Relaxed point defects in Y2TiO5 (Pnma)

Each is one defect in a periodic cell, named by the atoms that it adds and removes. Nearby atoms may have rearranged, and its site needn't be the most stable one. Unless it was free, the lattice is the bulk crystal's, which may come from another functional.

One interstitial Ar atom (ArO60Ti12Y24), loosely relaxed in r2SCAN:
97
Lattice="10.3399 0 0 0 11.0615 0 0 0 11.2424" pbc="T T T"
O 2.42 8.295 0.415
O 2.3 0.899 0.478
O 2.298 4.632 0.478
Y 3.753 2.769 0.639
Y 3.75 6.466 0.632
Y 3.749 10.122 0.635
O 5.091 0.938 1.189
O 5.092 4.593 1.194
O 5.101 8.294 1.2
O 7.869 0.932 1.331
O 7.868 4.599 1.331
Ti 8.528 2.765 1.363
Ti 8.474 6.426 1.414
O 7.827 8.296 1.378
Ti 8.475 10.166 1.414
O 10.264 2.765 1.754
O 10.178 6.399 1.981
O 10.181 10.193 1.975
Y 1.194 0.927 2.525
Y 1.195 4.601 2.525
O 2.532 2.764 2.582
O 2.511 6.465 2.592
Y 1.218 8.297 2.594
O 2.511 10.128 2.593
Y 6.31 0.938 3.139
O 7.661 2.764 3.053
Y 6.31 4.591 3.141
O 7.588 6.435 3.066
O 7.59 10.158 3.067
Y 6.3 8.298 3.155
O 5.098 2.764 3.929
O 5.077 6.447 3.943
O 5.077 10.146 3.944
O 2.726 0.921 4.327
Ti 3.358 2.765 4.3
O 2.727 4.61 4.327
Ti 3.341 6.46 4.322
Ti 3.342 10.133 4.323
O 10.288 0.973 4.437
O 10.289 4.561 4.435
O 2.727 8.296 4.35
O 10.31 8.292 4.5
Y 8.951 6.427 4.931
Y 8.954 10.161 4.929
Y 8.946 2.768 4.973
O 7.501 0.928 5.128
O 7.498 4.602 5.128
O 7.533 8.296 5.126
O 2.848 2.765 6.117
O 2.81 6.455 6.145
O 2.812 10.139 6.145
Y 1.397 0.938 6.272
Y 1.396 4.591 6.27
Y 1.329 8.3 6.426
O 0.021 6.355 6.734
O 0.017 10.241 6.735
O 0.06 2.765 6.828
Ti 6.987 0.933 6.944
O 7.627 2.765 6.927
Ti 6.988 4.598 6.945
O 7.614 6.444 6.92
Ti 7.019 8.296 6.949
O 7.615 10.148 6.919
O 5.247 0.95 7.323
O 5.247 4.581 7.322
O 5.295 8.296 7.318
Y 3.989 2.767 8.13
Y 4.056 6.405 8.099
Y 4.054 10.186 8.097
O 2.679 0.937 8.205
O 2.678 4.595 8.204
O 2.899 8.296 8.2
O 7.815 0.924 8.663
Y 9.15 2.766 8.743
O 7.814 4.606 8.665
Y 9.151 6.433 8.661
O 0.35 8.296 8.719
O 7.872 8.296 8.684
Y 9.151 10.158 8.663
O 0.063 0.906 9.484
O 0.064 4.625 9.485
Ti 1.896 8.296 9.738
Ti 1.799 0.926 9.891
O 2.424 2.765 9.945
Ti 1.8 4.605 9.891
O 2.425 6.45 9.888
O 2.426 10.142 9.889
O 5.232 2.761 10.063
O 5.239 6.451 10.062
O 5.236 10.146 10.062
Y 6.579 0.916 10.614
Y 6.573 4.613 10.615
Y 6.579 8.298 10.628
O 8.02 2.766 10.773
O 8.018 6.446 10.788
O 8.021 10.145 10.788
Ar 10.134 8.293 11.231

One interstitial Ar atom (ArO60Ti12Y24, charge +2), loosely relaxed in r2SCAN:
97
Lattice="10.3399 0 0 0 11.0615 0 0 0 11.2424" pbc="T T T"
O 2.182 1.03 0.466
O 2.11 4.518 0.487
O 2.358 8.315 0.486
Y 3.516 10.406 0.541
Y 3.733 2.779 0.676
Y 3.404 6.203 0.697
O 5.014 0.943 1.215
O 4.986 4.592 1.226
O 7.821 0.929 1.367
Ti 8.487 2.781 1.406
O 7.862 4.66 1.375
Ti 8.489 6.51 1.387
O 7.667 8.359 1.376
Ti 8.5 10.176 1.406
Ar 4.755 8.369 1.736
O 10.21 2.761 1.824
O 10.224 6.529 1.764
O 10.239 10.152 1.772
Y 1.157 8.351 2.545
Y 1.151 0.958 2.564
O 2.474 2.792 2.615
Y 1.076 4.587 2.577
O 2.419 6.451 2.622
O 2.526 10.193 2.571
O 7.636 2.793 3.088
O 7.728 6.483 3.148
Y 6.325 0.944 3.19
Y 6.331 4.649 3.18
O 7.747 10.187 3.159
Y 6.609 8.335 3.522
O 5.098 2.797 3.92
O 5.099 6.519 3.932
O 5.142 10.133 3.992
O 2.748 0.941 4.332
Ti 3.361 2.795 4.299
O 2.722 4.636 4.333
Ti 3.346 6.472 4.299
O 2.753 8.329 4.293
Ti 3.382 10.174 4.311
O 10.289 0.969 4.475
O 10.254 4.606 4.48
O 10.31 8.339 4.47
Y 8.893 2.782 5.029
Y 9.001 6.427 5.069
Y 9.013 10.234 5.067
O 7.487 0.945 5.182
O 7.491 4.644 5.183
O 7.694 8.327 5.291
O 2.839 2.787 6.118
O 2.803 6.496 6.092
O 2.861 10.151 6.124
Y 1.422 0.971 6.277
Y 1.38 4.594 6.275
Y 1.397 8.341 6.27
O 0.03 2.784 6.817
O 0.083 6.465 6.842
O 0.107 10.189 6.846
Ti 6.952 0.938 7.006
O 7.55 2.788 6.968
Ti 6.941 4.641 6.998
O 7.595 6.479 6.994
O 7.632 10.177 6.986
Ti 7.018 8.33 7.057
O 5.189 4.642 7.295
O 5.216 0.916 7.404
O 5.273 8.36 7.405
Y 3.903 6.472 8.003
Y 4.016 2.795 8.118
Y 3.973 10.162 8.146
O 2.658 0.96 8.191
O 2.63 4.617 8.161
O 2.656 8.317 8.217
O 7.785 0.936 8.715
Y 9.081 2.792 8.732
O 7.777 4.627 8.714
O 7.952 8.348 8.675
Y 9.176 6.433 8.759
Y 9.233 10.219 8.752
O 0.036 4.587 9.439
O 0.033 1.024 9.452
O 0.085 8.293 9.546
O 5.539 6.29 9.574
Ti 1.753 1.014 9.84
Ti 1.755 4.579 9.838
O 2.477 2.8 9.898
O 2.442 6.407 9.924
Ti 1.811 8.3 9.912
O 2.322 10.205 9.906
O 5.234 2.788 10.102
O 5.197 10.127 10.186
Y 6.779 8.419 10.472
Y 6.548 0.956 10.642
Y 6.606 4.591 10.686
O 7.998 2.787 10.817
O 8.075 6.512 10.794
O 8.091 10.194 10.789
O 5.178 6.965 10.855

One interstitial Ar atom (ArO60Ti12Y24, charge +4), relaxed in r2SCAN:
97
Lattice="10.3399 0 0 0 11.0615 0 0 0 11.2424" pbc="T T T"
O 2.299 0.962 0.439
O 2.291 8.26 0.437
O 2.249 4.612 0.464
Y 3.369 10.137 0.452
Y 3.713 2.844 0.602
Y 3.709 6.378 0.604
O 5.068 4.611 1.173
O 5.277 7.781 1.244
O 8.036 0.913 1.302
O 5.293 1.454 1.251
Ti 8.574 2.783 1.335
O 7.906 4.611 1.29
Ti 8.571 6.444 1.333
O 8.021 8.311 1.313
Ti 8.657 10.141 1.337
Ar 5.763 10.144 1.466
O 10.304 2.787 1.748
O 0.064 10.14 1.672
O 10.3 6.442 1.752
Y 1.194 0.945 2.52
Y 1.174 4.615 2.528
Y 1.2 8.279 2.525
O 2.563 2.769 2.596
O 2.557 6.446 2.592
O 2.627 10.149 2.571
O 7.736 2.766 3.041
O 7.733 6.453 3.043
Y 6.342 4.605 3.097
O 7.859 10.152 3.069
Y 6.384 1.017 3.29
Y 6.378 8.196 3.28
O 5.172 2.808 4.02
O 5.167 6.409 4.007
O 5.205 10.134 4.113
O 2.818 0.926 4.316
Ti 3.412 2.783 4.303
O 2.767 4.609 4.327
Ti 3.407 6.438 4.297
O 2.81 8.296 4.312
Ti 3.441 10.134 4.315
O 10.323 0.924 4.433
O 10.295 4.612 4.438
O 10.319 8.298 4.432
Y 8.993 2.777 4.973
Y 8.998 6.446 4.97
Y 8.995 10.146 5.018
O 7.509 4.606 5.12
O 7.559 0.94 5.164
O 7.555 8.278 5.159
O 2.819 2.756 6.096
O 2.817 6.462 6.091
O 2.818 10.147 6.099
Y 1.371 0.928 6.272
Y 1.372 4.61 6.263
Y 1.374 8.289 6.264
O 0.035 2.772 6.795
O 0.034 6.45 6.796
O 0.066 10.139 6.825
O 7.536 2.77 6.915
Ti 6.905 4.609 6.922
O 7.531 6.452 6.905
O 7.588 10.142 6.932
Ti 6.937 0.909 6.969
Ti 6.935 8.318 6.972
O 5.167 4.609 7.277
O 5.203 0.902 7.355
O 5.202 8.323 7.358
Y 3.982 2.775 8.085
Y 3.984 6.446 8.082
Y 3.948 10.144 8.114
O 2.622 0.944 8.195
O 2.614 4.611 8.17
O 2.621 8.274 8.19
O 7.73 4.62 8.638
O 7.769 0.937 8.665
Y 9.13 2.782 8.707
Y 9.129 6.437 8.709
O 7.77 8.287 8.66
Y 9.153 10.138 8.735
O 10.33 0.975 9.445
O 10.338 4.609 9.448
O 10.327 8.245 9.451
Ti 1.714 0.979 9.837
Ti 1.73 4.608 9.843
Ti 1.711 8.243 9.837
O 2.369 2.798 9.901
O 2.37 6.423 9.9
O 2.174 10.14 9.854
O 5.204 2.798 10
O 5.207 6.427 9.997
O 5.067 10.146 10.101
Y 6.52 1.002 10.551
Y 6.532 4.617 10.603
Y 6.523 8.226 10.55
O 8.001 2.752 10.752
O 7.999 6.471 10.757
O 8.015 10.133 10.766

One interstitial Ar atom (ArO60Ti12Y24, charge -2), loosely relaxed in r2SCAN:
97
Lattice="10.3399 0 0 0 11.0615 0 0 0 11.2424" pbc="T T T"
Ar 0.245 10.14 0.05
O 2.351 0.929 0.486
O 2.342 4.61 0.495
O 2.351 8.291 0.487
Y 3.76 2.764 0.626
Y 3.761 6.455 0.625
Y 3.775 10.14 0.62
O 5.122 0.93 1.186
O 5.127 4.609 1.19
O 5.123 8.289 1.186
O 7.935 0.94 1.331
O 7.926 4.61 1.301
O 7.935 8.279 1.334
Ti 8.566 2.764 1.355
Ti 8.566 6.455 1.355
Ti 8.517 10.14 1.483
O 10.314 2.755 1.755
O 10.314 6.467 1.754
Y 1.222 4.61 2.505
Y 1.216 0.941 2.585
O 2.55 2.769 2.583
O 2.551 6.45 2.583
Y 1.217 8.279 2.586
O 2.499 10.141 2.559
O 10.047 10.138 2.576
O 7.487 10.141 3.048
Y 6.335 0.953 3.132
O 7.691 2.781 3.052
Y 6.38 4.609 3.115
O 7.691 6.437 3.053
Y 6.335 8.266 3.133
O 5.131 2.784 3.925
O 5.132 6.434 3.924
O 5.079 10.141 3.931
O 2.748 0.931 4.334
Ti 3.385 2.777 4.302
O 2.742 4.611 4.326
Ti 3.385 6.446 4.302
O 2.749 8.291 4.335
Ti 3.349 10.141 4.299
O 10.3 4.61 4.42
O 0.006 1.046 4.517
O 0.007 8.175 4.519
Y 9.028 10.141 4.796
Y 8.951 2.784 4.984
Y 8.951 6.436 4.984
O 7.563 0.918 5.093
O 7.513 4.609 5.119
O 7.563 8.302 5.093
O 2.843 2.773 6.129
O 2.842 6.448 6.129
O 2.804 10.141 6.132
Y 1.41 0.945 6.312
Y 1.418 4.611 6.267
Y 1.41 8.275 6.314
O 0.032 10.142 6.736
O 0.062 2.821 6.814
O 0.061 6.398 6.816
Ti 6.996 0.914 6.919
O 7.618 2.767 6.912
Ti 6.981 4.61 6.947
O 7.617 6.452 6.912
Ti 6.996 8.305 6.92
O 7.6 10.141 6.896
O 5.254 0.934 7.296
O 5.234 4.61 7.315
O 5.254 8.288 7.296
Y 4.016 2.78 8.116
Y 4.015 6.44 8.115
Y 4.026 10.141 8.097
O 2.746 0.938 8.175
O 2.68 4.61 8.186
O 2.747 8.282 8.177
O 7.823 0.92 8.653
Y 9.143 2.776 8.722
O 7.805 4.61 8.668
Y 9.144 6.445 8.722
O 7.824 8.301 8.653
Y 9.11 10.142 8.655
O 0.135 0.97 9.276
O 0.136 8.252 9.273
O 0.064 4.61 9.503
Ti 1.849 0.943 9.842
Ti 1.849 8.277 9.843
O 2.47 2.78 9.925
Ti 1.812 4.61 9.889
O 2.469 6.441 9.926
O 2.512 10.14 9.888
O 5.239 10.14 10.045
O 5.253 2.778 10.056
O 5.253 6.443 10.055
Y 6.615 0.901 10.62
Y 6.606 4.61 10.617
Y 6.615 8.318 10.62
O 8.039 2.753 10.75
O 8.039 6.468 10.75
O 7.944 10.14 10.782

One interstitial Ar atom (ArO60Ti12Y24, charge -1, atomic moments summing to 0.9 μB), loosely relaxed in r2SCAN:
97
Lattice="10.3399 0 0 0 11.0615 0 0 0 11.2424" pbc="T T T"
O 2.297 0.919 0.5
O 2.299 4.61 0.5
O 2.422 8.296 0.483
Y 3.75 2.763 0.632
Y 3.736 6.468 0.623
Y 3.734 10.126 0.623
O 5.1 0.936 1.191
O 5.098 4.593 1.19
O 5.11 8.297 1.199
O 7.876 0.934 1.325
O 7.876 4.596 1.326
Ti 8.529 2.765 1.357
Ti 8.494 6.432 1.407
O 7.837 8.297 1.372
Ti 8.495 10.159 1.406
O 10.269 2.765 1.752
O 10.198 6.403 1.992
O 10.198 10.189 1.991
Y 1.204 0.932 2.529
Y 1.204 4.598 2.53
O 2.544 2.765 2.588
O 2.526 6.451 2.602
Y 1.245 8.295 2.595
O 2.525 10.141 2.603
Y 6.318 0.936 3.132
O 7.665 2.765 3.053
Y 6.317 4.595 3.131
O 7.596 6.435 3.066
Y 6.306 8.296 3.145
O 7.596 10.158 3.066
O 5.108 2.765 3.931
O 5.086 6.442 3.952
O 5.086 10.149 3.951
O 2.735 0.925 4.33
Ti 3.367 2.765 4.302
O 2.735 4.606 4.33
Ti 3.348 6.46 4.33
O 2.75 8.296 4.348
Ti 3.347 10.132 4.33
O 10.285 0.984 4.427
O 10.284 4.547 4.428
O 10.313 8.297 4.501
Y 8.964 6.436 4.934
Y 8.962 10.158 4.934
Y 8.941 2.764 4.981
O 7.5 0.926 5.126
O 7.501 4.605 5.125
O 7.534 8.296 5.118
O 2.853 2.766 6.116
O 2.801 6.453 6.142
O 2.8 10.139 6.143
Y 1.398 0.942 6.26
Y 1.399 4.589 6.26
Y 1.312 8.296 6.46
O 0.014 6.319 6.719
O 0.013 10.274 6.718
O 0.058 2.767 6.821
Ti 6.979 0.928 6.945
O 7.615 2.766 6.922
Ti 6.98 4.603 6.944
O 7.609 6.447 6.913
Ti 7.01 8.296 6.944
O 7.608 10.145 6.914
O 5.241 0.942 7.324
O 5.241 4.588 7.324
O 5.286 8.296 7.308
Y 3.983 2.765 8.136
Y 4.017 6.427 8.123
Y 4.017 10.166 8.124
O 2.664 0.948 8.191
O 2.664 4.583 8.191
O 2.869 8.296 8.189
O 0.283 8.297 8.643
O 7.807 0.927 8.657
Y 9.147 2.765 8.736
O 7.807 4.604 8.657
Y 9.154 6.442 8.653
O 7.84 8.296 8.682
Y 9.154 10.15 8.653
O 0.055 0.91 9.482
O 0.055 4.621 9.483
Ti 1.824 8.296 9.785
Ti 1.802 0.918 9.896
O 2.444 2.765 9.949
Ti 1.802 4.613 9.896
O 2.449 6.405 9.913
O 2.449 10.187 9.912
O 5.238 2.767 10.063
O 5.248 6.45 10.068
O 5.249 10.141 10.069
Y 6.584 0.915 10.612
Y 6.585 4.617 10.613
Y 6.581 8.294 10.629
O 8.023 2.766 10.763
O 8.023 6.445 10.772
O 8.022 10.147 10.771
Ar 10.128 8.294 11.216

One interstitial Ar atom (ArO60Ti12Y24, charge +3, atomic moments summing to 0.9 μB), loosely relaxed in r2SCAN:
97
Lattice="10.3399 0 0 0 11.0615 0 0 0 11.2424" pbc="T T T"
O 2.197 1.039 0.469
O 2.099 4.518 0.487
O 2.364 8.314 0.484
Y 3.521 10.402 0.551
Y 3.723 2.788 0.665
Y 3.344 6.223 0.698
O 5.017 0.954 1.206
O 5.005 4.684 1.172
O 7.821 0.931 1.372
Ti 8.496 2.77 1.421
O 7.867 4.649 1.374
Ti 8.488 6.509 1.389
O 7.676 8.365 1.379
Ti 8.511 10.183 1.419
O 10.224 6.528 1.747
Ar 4.773 8.351 1.714
O 10.216 2.754 1.832
O 10.247 10.161 1.78
Y 1.161 0.958 2.567
O 2.486 2.799 2.607
Y 1.07 4.585 2.58
O 2.404 6.452 2.628
Y 1.151 8.355 2.553
O 2.532 10.189 2.571
O 7.643 2.793 3.095
O 7.735 6.486 3.145
Y 6.315 0.947 3.189
Y 6.345 4.66 3.196
O 7.75 10.191 3.164
Y 6.615 8.336 3.541
O 5.1 2.819 3.881
O 5.101 6.524 3.929
O 5.151 10.125 3.991
O 2.764 0.942 4.326
Ti 3.366 2.801 4.294
O 2.722 4.637 4.331
Ti 3.345 6.475 4.292
O 2.753 8.329 4.29
Ti 3.39 10.171 4.31
O 10.289 0.964 4.481
O 10.247 4.609 4.484
O 10.305 8.339 4.474
Y 8.903 2.778 5.029
Y 9.003 6.435 5.076
Y 9.007 10.23 5.075
O 7.482 0.952 5.188
O 7.485 4.65 5.182
O 7.694 8.319 5.312
O 2.847 2.787 6.115
O 2.781 6.494 6.082
O 2.864 10.15 6.122
Y 1.433 0.969 6.273
Y 1.377 4.587 6.269
Y 1.394 8.346 6.262
O 0.03 2.777 6.815
O 0.077 6.466 6.847
O 0.105 10.189 6.846
Ti 6.946 0.932 7.011
O 7.541 2.794 6.968
Ti 6.93 4.643 6.992
O 7.59 6.472 7.012
O 7.619 10.175 6.993
Ti 7.016 8.329 7.073
O 5.182 4.652 7.298
O 5.214 0.912 7.418
O 5.271 8.333 7.446
Y 3.867 6.467 7.962
Y 4.013 2.797 8.113
Y 3.968 10.157 8.137
O 2.659 0.957 8.195
O 2.617 4.615 8.157
O 2.642 8.319 8.214
O 7.788 0.943 8.714
Y 9.098 2.784 8.724
O 7.766 4.62 8.715
O 7.958 8.347 8.685
Y 9.182 6.436 8.765
Y 9.237 10.221 8.752
O 0.027 4.582 9.448
O 0.036 1.025 9.455
O 5.512 6.276 9.581
O 0.079 8.295 9.557
Ti 1.755 1.015 9.84
Ti 1.749 4.572 9.833
O 2.493 2.802 9.899
O 2.435 6.409 9.917
Ti 1.805 8.308 9.909
O 2.328 10.206 9.914
O 5.243 2.79 10.109
O 5.201 10.09 10.201
Y 6.821 8.451 10.497
Y 6.553 0.95 10.644
Y 6.648 4.541 10.68
O 8.011 2.77 10.816
O 8.031 6.503 10.797
O 5.156 6.938 10.77
O 8.108 10.208 10.793
